Relaxed crystal structures

Na3Ni2O5 (P-1), relaxed in r2SCAN+U:
{"group": "P-1", "cell": {"a": 5.229, "b": 6.242, "c": 6.831, "alpha": 107.74, "beta": 96.54, "gamma": 107.2}, "sites": [["Na", "1a", 0, 0, 0], ["Na", "1c", 0, 0.5, 0], ["Na", "2i", 0.2031, 0.4031, 0.3877], ["Na", "2i", 0.381, 0.7884, 0.7982], ["Ni", "2i", 0.2022, 0.9047, 0.4049], ["Ni", "2i", 0.3978, 0.2958, 0.7963], ["O", "2i", 0.1022, 0.3905, 0.695], ["O", "2i", 0.1241, 0.9846, 0.6822], ["O", "2i", 0.3297, 0.843, 0.1481], ["O", "2i", 0.3479, 0.379, 0.0797], ["O", "2i", 0.4748, 0.2196, 0.5239]]}
